Relaxed point defects in ReMo3Si8 (P3221)

Each is one defect in a periodic cell, named by the atoms that it adds and removes. Nearby atoms may have rearranged, and its site needn't be the most stable one. Unless it was free, the lattice is the bulk crystal's, which may come from another functional.

One interstitial H atom (HMo18Re6Si48), relaxed in r2SCAN with the lattice free:
73
Lattice="4.5852 7.8818 -0.1031 4.5529 -7.8631 -0.0265 0.1542 -15.6812 -13.2471" pbc="T T T"
Si 3.675 -20.246 -13.255
Si 5.993 -16.336 -13.28
Si 1.458 -16.321 -13.192
Mo 3.573 -13.584 -11.277
Si 3.25 -8.543 -11.262
Si 3.438 -16.331 -11.201
Si 5.829 -12.331 -11.158
Si 5.724 -14.992 -11.093
Re 8.051 -13.658 -11.128
Si 1.227 -12.351 -11.103
Si 3.455 -11.03 -11.104
Si 8.015 -11.041 -11.141
H 4.842 -8.191 -10.955
Mo 5.649 -17.612 -10.927
Si 1.473 -14.9 -10.933
Mo 5.706 -9.7 -10.944
Si 4.534 -14.423 -8.914
Si 2.323 -13.186 -8.94
Si 6.878 -13.124 -8.941
Mo 4.585 -11.822 -8.852
Si 6.879 -10.53 -8.87
Si 4.59 -6.565 -8.91
Mo 4.618 -3.959 -8.908
Si 4.502 -16.979 -8.842
Si 2.298 -10.54 -8.825
Si 4.525 -9.148 -8.842
Mo 2.284 -7.854 -8.823
Re 6.772 -7.869 -8.712
Si 3.425 -12.473 -6.674
Si 5.782 -11.182 -6.686
Si 5.705 -8.522 -6.655
Si 3.478 -7.211 -6.68
Si 8.076 -7.218 -6.708
Mo 5.728 -5.892 -6.657
Si 3.468 -4.598 -6.698
Si 5.767 -3.302 -6.72
Mo 3.501 -2 -6.658
Re 3.462 -9.838 -6.637
Si 1.153 -8.525 -6.647
Mo 1.192 -5.913 -6.628
Si 8.062 -3.282 -4.551
Mo 5.762 -9.834 -4.495
Si 5.752 -7.214 -4.505
Re 3.49 -5.921 -4.473
Mo 8.071 -5.886 -4.537
Si 5.833 -4.557 -4.507
Si 3.486 -3.3 -4.482
Mo 5.811 -1.945 -4.534
Si 3.541 -0.639 -4.493
Si 5.774 0.653 -4.54
Si 3.509 -8.521 -4.439
Si 1.233 -4.593 -4.449
Mo 6.977 0.05 -2.369
Si 4.704 -9.116 -2.274
Si 4.658 -6.551 -2.263
Si 6.948 -5.213 -2.306
Mo 4.675 -3.946 -2.344
Si 2.386 -2.669 -2.29
Si 6.96 -2.632 -2.346
Si 4.718 -1.268 -2.308
Re 2.399 0.026 -2.347
Si 4.701 1.321 -2.324
Mo 4.693 3.935 -2.349
Si 2.387 -5.229 -2.222
Re 3.632 6.01 -0.275
Mo 3.57 -1.907 -0.233
Si 5.822 -3.21 -0.07
Si 3.551 0.658 -0.14
Si 8.121 0.707 -0.122
Mo 1.237 2.032 -0.094
Mo 5.818 2.001 -0.121
Si 3.516 3.393 -0.117
Si 5.862 4.668 -0.13
